Relaxed structures: P-3m1 Ag2F(01-11) on Fm-3m Cu(100)

3 cells of Ag2F(01-11) on 9 of Cu(100), with [1-101] along [011]; the film is strained by +4.3% and −1.5% in the plane and −0.9% along its normal. The learned potential PET-MAD placed the film on the substrate, for up to three pairs of terminations. DFT then relaxed up to 6 Å on each side of the interface, with the rest of the substrate held and the rest of the film rigid, and the same atoms of each slab alone.

The interface (30 Ag, 63 Cu and 15 F atoms), relaxed in r2SCAN+rVV10:
108
Lattice="-7.5718 0 0 -2.5239 -7.5718 0 0 0 35.84" pbc="T T F"
Cu -7.572 -5.049 6.863
Cu -5.048 -5.049 6.863
Cu -2.524 -5.049 6.863
Cu -7.572 -2.525 6.863
Cu -5.048 -2.525 6.863
Cu -2.524 -2.525 6.863
Cu -5.048 -0.001 6.863
Cu -2.524 -0.001 6.863
Cu 0 -0.001 6.863
Cu -8.834 -6.311 8.581
Cu -6.311 -6.311 8.581
Cu -3.787 -6.311 8.581
Cu -6.311 -3.787 8.581
Cu -3.787 -3.787 8.581
Cu -1.263 -3.787 8.581
Cu -6.311 -1.263 8.581
Cu -3.787 -1.263 8.581
Cu -1.263 -1.263 8.581
Cu -7.571 -7.571 10.358
Cu -5.047 -7.571 10.358
Cu -2.523 -7.571 10.358
Cu -7.571 -5.047 10.358
Cu -5.047 -5.047 10.358
Cu -2.523 -5.047 10.358
Cu -7.571 -2.523 10.358
Cu -5.047 -2.523 10.358
Cu -2.523 -2.523 10.358
Cu -8.834 -6.31 12.112
Cu -6.31 -6.31 12.112
Cu -3.786 -6.31 12.112
Cu -6.31 -3.786 12.112
Cu -3.786 -3.786 12.112
Cu -1.262 -3.786 12.112
Cu -6.31 -1.262 12.112
Cu -3.786 -1.262 12.112
Cu -1.262 -1.262 12.112
Cu -10.094 -7.571 13.894
Cu -7.563 -7.562 13.891
Cu -7.58 -5.048 13.889
Cu -5.05 -5.048 13.894
Cu -2.525 -5.041 13.896
Cu -7.569 -2.527 13.896
Cu -5.046 -2.521 13.894
Cu -2.515 -2.52 13.889
Cu -2.53 -0.006 13.892
Cu -8.848 -6.296 15.677
Cu -6.312 -6.306 15.694
Cu -3.802 -6.314 15.668
Cu -6.317 -3.8 15.666
Cu -3.777 -3.764 15.669
Cu -1.264 -3.784 15.709
Cu -3.783 -1.263 15.694
Cu -1.244 -1.271 15.675
Cu -6.286 -1.246 15.671
Cu -7.588 -7.565 17.416
Cu -2.579 -5.056 17.417
Cu -7.611 -5.042 17.439
Cu -5.046 -5.012 17.43
Cu -7.517 -2.506 17.401
Cu -5.047 -2.547 17.439
Cu -2.498 -0.007 17.394
Cu -2.52 -7.558 17.451
Cu -2.483 -2.526 17.451
F -7.173 -6.383 19.29
F -3.004 -1.256 19.3
Ag -6.429 -3.83 19.491
Ag -3.672 -3.746 19.534
Ag -0.621 -1.31 19.625
Ag -4.704 -6.351 19.658
Ag -9.524 -6.249 19.686
F -1.282 -3.844 19.719
Ag -5.436 -1.235 19.699
Ag -6.464 -5.663 21.838
F -3.026 -3.035 21.847
F -4.664 -0.509 21.849
F -8.856 -5.643 21.921
Ag -8.162 -3.155 21.892
Ag -2.283 -0.626 21.883
Ag -3.697 -5.499 22.033
Ag -5.401 -3.027 21.983
Ag -7.093 -0.489 22.028
Ag -6.509 -7.549 24.2
F -8.915 -7.432 24.244
Ag -8.191 -5.025 24.2
F -3.026 -4.908 24.244
Ag -2.302 -2.501 24.2
F -4.708 -2.384 24.244
Ag -3.745 -7.306 24.287
Ag -5.428 -4.782 24.287
Ag -7.111 -2.258 24.287
Ag -8.255 -6.821 26.509
F -3.087 -6.812 26.534
F -4.769 -4.288 26.534
Ag -2.365 -4.297 26.509
F -6.452 -1.764 26.534
Ag -4.048 -1.773 26.509
Ag -5.458 -6.67 26.624
Ag -7.141 -4.146 26.624
Ag -1.252 -1.622 26.624
Ag -2.365 -6.102 28.811
Ag -4.048 -3.578 28.811
Ag -5.73 -1.054 28.811
Ag -7.116 -5.965 28.913
Ag -1.226 -3.441 28.913
Ag -2.909 -0.917 28.913
F -4.736 -6.051 29.047
F -6.418 -3.527 29.047
F -0.529 -1.003 29.047

The strained slab of P-3m1 Ag2F(01-11) alone (30 Ag and 15 F atoms), relaxed in r2SCAN+rVV10:
45
Lattice="-7.5718 0 0 -2.5239 -7.5718 0 0 0 23.04" pbc="T T F"
F -7.184 -6.263 6.773
F -1.29 -3.735 6.775
F -2.978 -1.217 6.773
Ag -4.781 -6.36 6.869
Ag -6.46 -3.838 6.869
Ag -0.575 -1.31 6.869
Ag -9.544 -6.215 6.987
Ag -3.651 -3.693 6.987
Ag -5.337 -1.168 6.987
Ag -6.451 -5.657 9.146
Ag -8.132 -3.134 9.146
Ag -2.244 -0.609 9.145
F -8.839 -5.518 9.254
Ag -3.682 -5.51 9.262
Ag -5.363 -2.985 9.262
F -2.949 -2.994 9.255
Ag -7.045 -0.462 9.262
F -4.631 -0.47 9.255
Ag -6.486 -7.534 11.486
F -8.892 -7.417 11.53
Ag -8.168 -5.011 11.486
F -3.002 -4.893 11.53
Ag -2.279 -2.487 11.486
F -4.685 -2.369 11.53
Ag -3.722 -7.291 11.573
Ag -5.405 -4.767 11.573
Ag -7.088 -2.243 11.573
Ag -8.231 -6.806 13.795
F -3.064 -6.797 13.82
F -4.746 -4.273 13.82
Ag -2.342 -4.282 13.795
Ag -4.025 -1.758 13.795
F -6.429 -1.749 13.82
Ag -5.435 -6.656 13.91
Ag -7.118 -4.132 13.91
Ag -1.229 -1.608 13.91
Ag -2.342 -6.087 16.097
Ag -4.025 -3.563 16.097
Ag -5.707 -1.039 16.097
Ag -7.093 -5.95 16.199
Ag -1.203 -3.426 16.199
Ag -2.886 -0.902 16.199
F -4.713 -6.036 16.334
F -6.395 -3.512 16.334
F -0.506 -0.988 16.334
